Relaxed structures: Pb2Bi2S3Po2

One point defect at a time was put into Pb2Bi2S3Po2: Pb-on-S antisite (next to 3 Bi and 3 Pb); Po interstitial. The perfect cell has 36 atoms. In each cell the atoms and the lattice relaxed.

A neutral Pb-on-S antisite (next to 3 Bi and 3 Pb) in Pb2Bi2S3Po2 (P-3m1), 36-atom cell, spin-polarized, relaxed in r2SCAN+rVV10:
{"group": "P3m1", "cell": {"a": 8.575, "c": 17.09}, "sites": [["Bi", "1b", "1/3", "2/3", 0.2971], ["Bi", "1b", "1/3", "2/3", 0.7047], ["Bi", "3d", 0.3312, 0.1656, 0.2994], ["Bi", "3d", 0.3415, 0.1708, 0.6945], ["Pb", "1a", 0, 0, 0.0988], ["Pb", "1a", 0, 0, 0.8006], ["Pb", "1c", "2/3", "1/3", 0.9003], ["Pb", "3d", 0.1742, 0.3484, 0.9063], ["Pb", "3d", 0.5032, 0.0063, 0.1016], ["Po", "1a", 0, 0, 0.4095], ["Po", "1c", "2/3", "1/3", 0.5711], ["Po", "3d", 0.0022, 0.5011, 0.4081], ["Po", "3d", 0.169, 0.338, 0.5904], ["S", "1b", "1/3", "2/3", 0.0063], ["S", "1c", "2/3", "1/3", 0.1986], ["S", "3d", 0.0063, 0.5031, 0.8052], ["S", "3d", 0.1647, 0.3294, 0.1969], ["S", "3d", 0.3399, 0.17, 0.002]]}

A neutral Pb-on-S antisite (next to 3 Bi and 3 Pb) in Pb2Bi2S3Po2 (P-3m1), 36-atom cell, spin-polarized, relaxed in rVV10 (doubtful):
{"group": "P3m1", "cell": {"a": 8.747, "c": 17.071}, "sites": [["Bi", "1b", "1/3", "2/3", 0.2989], ["Bi", "1b", "1/3", "2/3", 0.6995], ["Bi", "3d", 0.3313, 0.1657, 0.3026], ["Bi", "3d", 0.3445, 0.1722, 0.6931], ["Pb", "1a", 0, 0, 0.0989], ["Pb", "1a", 0, 0, 0.7992], ["Pb", "1c", "2/3", "1/3", 0.9003], ["Pb", "3d", 0.1756, 0.3513, 0.9038], ["Pb", "3d", 0.5036, 0.0071, 0.1021], ["Po", "1a", 0, 0, 0.4146], ["Po", "1c", "2/3", "1/3", 0.5652], ["Po", "3d", 0.0029, 0.5014, 0.4132], ["Po", "3d", 0.1678, 0.3355, 0.5865], ["S", "1b", "1/3", "2/3", 0.0075], ["S", "1c", "2/3", "1/3", 0.202], ["S", "3d", 0.0041, 0.502, 0.8033], ["S", "3d", 0.1658, 0.3315, 0.1986], ["S", "3d", 0.3373, 0.1687, 0.0014]]}

A neutral Po interstitial in Pb2Bi2S3Po2 (P-3m1), 36-atom cell, spin-polarized, relaxed in r2SCAN+rVV10:
{"group": "P-3m1", "cell": {"a": 8.545, "c": 18.459}, "sites": [["Bi", "2c", 0, 0, 0.2765], ["Bi", "6i", 0.0015, 0.5008, 0.2746], ["Pb", "2d", "1/3", "2/3", 0.9092], ["Pb", "6i", 0.1661, 0.3323, 0.0915], ["Po", "1b", 0, 0, 0.5], ["Po", "2d", "1/3", "2/3", 0.624], ["Po", "6i", 0.171, 0.3421, 0.3787], ["S", "1a", 0, 0, 0], ["S", "2d", "1/3", "2/3", 0.1786], ["S", "3e", 0, 0.5, 0], ["S", "6i", 0.1621, 0.3241, 0.8179]]}

A neutral Po interstitial in Pb2Bi2S3Po2 (P-3m1), 36-atom cell, spin-polarized, relaxed in rVV10:
{"group": "P-3m1", "cell": {"a": 8.701, "c": 18.436}, "sites": [["Bi", "2c", 0, 0, 0.2803], ["Bi", "6i", 0.0009, 0.5004, 0.7227], ["Pb", "2d", "1/3", "2/3", 0.9085], ["Pb", "6i", 0.1662, 0.3325, 0.0924], ["Po", "1b", 0, 0, 0.5], ["Po", "2d", "1/3", "2/3", 0.6179], ["Po", "6i", 0.1732, 0.3465, 0.3835], ["S", "1a", 0, 0, 0], ["S", "2d", "1/3", "2/3", 0.1813], ["S", "3e", 0, 0.5, 0], ["S", "6i", 0.1621, 0.3242, 0.8154]]}
